Relaxed point defects in Bi2SeS2 (R-3m)

Each is one defect in a periodic cell, named by the atoms that it adds and removes. Nearby atoms may have rearranged, and its site needn't be the most stable one. Unless it was free, the lattice is the bulk crystal's, which may come from another functional.

One Bi vacancy (Bi23S24Se12, net moment 1 μB), relaxed in r2SCAN+rVV10:
59
Lattice="12.1956 0 0 2.0326 8.2146 9.4846 -18.2934 -5.8676 9.4846" pbc="T T T"
Se -0.024 0.001 0.025
Se 8.102 -0.012 0.021
Bi -2.042 -1.223 2.009
Bi 1.974 -1.182 2.01
S 6.097 1.11 3.347
S 2.055 1.188 3.339
S 10.135 1.171 3.359
S -10.177 -3.521 6.119
S -6.12 -3.521 6.114
S -2.068 -3.494 6.129
S -4.091 0 6.139
S -0.02 0.03 6.145
S 2.048 3.516 6.135
S 10.126 3.49 6.126
S 4.051 0.026 6.152
S 6.03 3.539 6.17
Bi -12.216 -4.639 7.499
Bi -6.106 -1.209 7.507
Bi 2.026 -1.144 7.546
Bi 6.081 5.778 7.507
Bi 10.093 5.835 7.502
Bi -2.04 -1.165 7.563
Bi -4.026 2.301 7.593
Bi -0.052 2.318 7.588
Bi 3.936 2.364 7.579
Bi 2.02 5.885 7.555
Se -12.201 -2.433 9.415
Se -8.157 -2.353 9.495
Se -4.087 -2.354 9.488
Se -2.06 1.17 9.473
Se 1.99 1.152 9.498
Se -0.038 4.678 9.545
Se 4.047 4.708 9.517
Se 8.064 4.691 9.496
Se -14.25 -5.737 9.611
Se -6.058 1.094 9.651
Bi -10.161 -3.665 11.384
Bi -14.132 -3.589 11.399
Bi -6.094 -3.504 11.447
Bi -4.224 0.087 11.444
Bi -8.31 0.039 11.475
Bi -1.958 3.434 11.533
Bi -6.183 3.555 11.51
Bi 8.123 6.936 11.486
Bi 1.871 3.456 11.552
S -12.14 -0.727 11.973
S -6.177 -1.133 12.832
S -10.442 -1.253 12.891
S -8.195 2.314 12.898
S -4.152 2.326 12.871
S -2.055 5.853 12.89
S 2.001 5.878 12.905
S 6.064 5.865 12.914
S -0.047 2.476 12.977
S -10.167 1.072 15.588
S -14.294 1.156 15.612
S -6.131 1.16 15.634
Bi -6.138 3.511 17.008
Bi -2.055 3.526 16.995
